Relaxed structures: BaFeO6I

One point defect at a time was put into BaFeO6I: O vacancy; I interstitial; Ba interstitial. The perfect cell has 27 atoms. Its lattice was held, and the atoms relaxed.

A neutral O vacancy in BaFeO6I (P312), 27-atom cell, spin-polarized, not the ground state, relaxed in r2SCAN:
26
Lattice="5.2377 0 5.7506 -2.6188 4.536 5.7506 -2.6188 -4.536 5.7506" pbc="T T T"
O -0.901 -1.739 3.969
O -1.044 1.694 3.985
Ba -2.537 -4.477 5.755
Ba -0.141 -0.149 5.847
O -1.552 -2.674 7.462
O -2.035 0.154 7.528
O 1.147 1.522 7.469
O -1.718 2.776 7.496
O 0.935 -1.92 7.589
O 3.298 0.045 7.589
Fe 0.097 2.858 8.337
Fe -2.609 -1.464 8.617
I 2.683 1.472 8.637
I -2.623 1.563 8.628
I -0.083 -3.047 8.719
Fe 2.574 -1.553 8.71
O 1.669 2.734 9.622
O -0.972 -1.623 9.701
O 2.035 0.094 9.747
O -3.186 0.158 9.728
O -1.047 1.816 9.66
O 1.542 -2.77 9.839
Ba -0.041 0.06 11.517
O 0.913 -1.789 13.304
O -2.094 -0.061 13.251
O 1.059 1.705 13.341

A neutral O vacancy in BaFeO6I (P312), 27-atom cell, spin-polarized, not the ground state, relaxed in PBEsol:
26
Lattice="5.239 0 5.6924 -2.6195 4.5371 5.6924 -2.6195 -4.5371 5.6924" pbc="T T T"
O -0.904 -1.735 3.953
O -1.034 1.693 3.967
Ba -2.543 -4.474 5.693
Ba -0.159 -0.141 5.796
O -1.561 -2.662 7.358
O -2.041 0.141 7.434
O 1.138 1.519 7.375
O -1.711 2.787 7.404
O 0.95 -1.905 7.486
O 3.304 0.035 7.502
Fe 0.099 2.856 8.238
Fe -2.613 -1.468 8.531
I -2.621 1.562 8.545
I -0.076 -3.037 8.614
Fe 2.58 -1.553 8.632
I 2.683 1.472 8.556
O 1.657 2.738 9.545
O -0.987 -1.632 9.625
O -1.029 1.812 9.572
O -3.185 0.146 9.652
O 2.034 0.081 9.674
O 1.552 -2.765 9.752
Ba -0.042 0.059 11.401
O -2.087 -0.079 13.099
O 0.916 -1.779 13.161
O 1.05 1.709 13.194

A neutral O vacancy in BaFeO6I (P312), 27-atom cell, spin-polarized, not the ground state, relaxed in r2SCAN+rVV10:
26
Lattice="5.2238 0 5.7082 -2.6119 4.524 5.7082 -2.6119 -4.524 5.7082" pbc="T T T"
O -0.91 -1.74 3.949
O -1.037 1.689 3.963
Ba -2.531 -4.47 5.708
Ba -0.112 -0.151 5.792
O -1.55 -2.671 7.397
O 1.141 1.522 7.411
O -1.713 2.779 7.441
O 0.931 -1.918 7.527
O 3.285 0.042 7.523
O -2.017 0.157 7.464
Fe 0.096 2.856 8.283
Fe -2.601 -1.459 8.546
Fe 2.561 -1.551 8.643
I 2.676 1.469 8.575
I -2.616 1.56 8.565
I -0.089 -3.049 8.658
O -0.972 -1.622 9.637
O -1.047 1.823 9.605
O 1.665 2.73 9.564
O 2.028 0.092 9.684
O -3.175 0.152 9.661
O 1.531 -2.769 9.774
Ba -0.042 0.063 11.43
O -2.087 -0.057 13.146
O 0.909 -1.781 13.199
O 1.057 1.7 13.231

A neutral I interstitial in BaFeO6I (P312), 27-atom cell, spin-polarized, not the ground state, relaxed in r2SCAN:
28
Lattice="5.2377 0 5.7506 -2.6188 4.536 5.7506 -2.6188 -4.536 5.7506" pbc="T T T"
O 1.94 0.095 3.753
O -0.91 -1.922 4.077
O -0.989 1.815 4.057
Ba -0.419 -0.053 5.751
I 2.712 0.066 5.751
O -1.443 -2.721 7.444
O -1.522 2.614 7.424
O 1.027 -1.691 7.492
O -2.149 0.025 7.473
O 3.485 0.095 7.748
O 1.15 1.546 7.704
I 0.113 -2.952 8.478
Fe 0.069 2.972 8.525
Fe -2.525 -1.518 8.626
I -2.525 1.493 8.626
Fe 2.737 -1.564 8.726
I 2.693 1.584 8.774
O 1.656 -2.99 9.548
O -0.754 -1.77 9.645
O -0.962 1.765 9.691
O -2.901 0.025 9.778
O 1.779 2.845 9.76
O 2.21 0.122 9.865
Ba -4.632 -0.053 11.5
Ba 0.094 0.057 11.501
O -2.023 0.122 13.137
O 1.149 1.765 13.311
O 0.941 -1.77 13.357

A neutral I interstitial in BaFeO6I (P312), 27-atom cell, spin-polarized, not the ground state, relaxed in PBEsol:
28
Lattice="5.239 0 5.6924 -2.6195 4.5371 5.6924 -2.6195 -4.5371 5.6924" pbc="T T T"
O 1.918 0.058 3.709
O -0.985 1.831 4.027
O -0.926 -1.928 4.09
Ba -0.408 -0.021 5.706
I 2.713 -0.007 5.692
O -1.507 2.609 7.295
O -1.448 -2.706 7.358
O 1.037 -1.673 7.43
O -2.195 0.012 7.363
O 1.142 1.548 7.577
O 3.508 0.058 7.675
I 0.109 -2.952 8.408
Fe 0.069 2.97 8.385
Fe -2.526 -1.513 8.539
I -2.526 1.499 8.539
Fe 2.737 -1.567 8.692
I 2.697 1.585 8.669
O 1.665 -2.989 9.5
O -0.775 -1.779 9.593
O -0.933 1.791 9.587
O 1.769 2.864 9.647
O -2.857 0.012 9.714
O 2.201 0.118 9.782
Ba -4.644 -0.021 11.371
Ba 0.094 0.072 11.385
O -2.014 0.118 12.987
O 0.962 -1.779 13.177
O 1.12 1.791 13.182

A neutral I interstitial in BaFeO6I (P312), 27-atom cell, spin-polarized, not the ground state, relaxed in r2SCAN+rVV10:
28
Lattice="5.2238 0 5.7082 -2.6119 4.524 5.7082 -2.6119 -4.524 5.7082" pbc="T T T"
O 1.914 0.087 3.717
O -0.987 1.823 4.037
O -0.913 -1.927 4.073
Ba -0.413 -0.038 5.716
I 2.705 0.036 5.708
O -1.512 2.597 7.343
O -1.439 -2.701 7.379
O 1.026 -1.68 7.443
O -2.17 0.022 7.402
O 1.145 1.526 7.637
O 3.496 0.087 7.699
I 0.11 -2.945 8.418
Fe 0.072 2.966 8.443
Fe -2.519 -1.512 8.562
I -2.519 1.492 8.562
Fe 2.727 -1.558 8.681
I 2.689 1.579 8.706
O 1.653 -2.998 9.487
O -0.754 -1.769 9.59
O -0.951 1.773 9.621
O -2.867 0.022 9.723
O 1.773 2.844 9.682
O 2.206 0.122 9.805
Ba -4.625 -0.038 11.408
Ba 0.093 0.065 11.416
O -2.02 0.122 13.027
O 0.94 -1.769 13.243
O 1.138 1.773 13.212

A neutral Ba interstitial in BaFeO6I (P312), 27-atom cell, spin-polarized, not the ground state, relaxed in r2SCAN:
{"group": "R32", "cell": {"a": 9.072, "c": 17.252}, "sites": [["Ba", "3b", 0, 0, 0.5], ["Ba", "9e", 0, 0.6149, 0.5], ["Fe", "3a", 0, 0, 0], ["Fe", "6c", 0, 0, 0.3133], ["I", "9d", 0, 0.3314, 0], ["O", "18f", 0.0549, 0.2012, 0.9332], ["O", "18f", 0.0766, 0.2289, 0.2603], ["O", "18f", 0.0944, 0.215, 0.6152]]}

A neutral Ba interstitial in BaFeO6I (P312), 27-atom cell, spin-polarized, not the ground state, relaxed in PBEsol:
{"group": "R32", "cell": {"a": 9.074, "c": 17.077}, "sites": [["Ba", "3b", 0, 0, 0.5], ["Ba", "9e", 0, 0.6145, 0.5], ["Fe", "3a", 0, 0, 0], ["Fe", "6c", 0, 0, 0.3113], ["I", "9d", 0, 0.3318, 0], ["O", "18f", 0.0509, 0.1977, 0.9314], ["O", "18f", 0.0755, 0.2234, 0.2584], ["O", "18f", 0.0948, 0.2113, 0.6149]]}

A neutral Ba interstitial in BaFeO6I (P312), 27-atom cell, spin-polarized, not the ground state, relaxed in r2SCAN+rVV10:
{"group": "R32", "cell": {"a": 9.048, "c": 17.125}, "sites": [["Ba", "3b", 0, 0, 0.5], ["Ba", "9e", 0, 0.6159, 0.5], ["Fe", "3a", 0, 0, 0], ["Fe", "6c", 0, 0, 0.3118], ["I", "9d", 0, 0.331, 0], ["O", "18f", 0.0524, 0.1995, 0.9322], ["O", "18f", 0.0768, 0.2302, 0.2593], ["O", "18f", 0.0967, 0.2152, 0.6162]]}
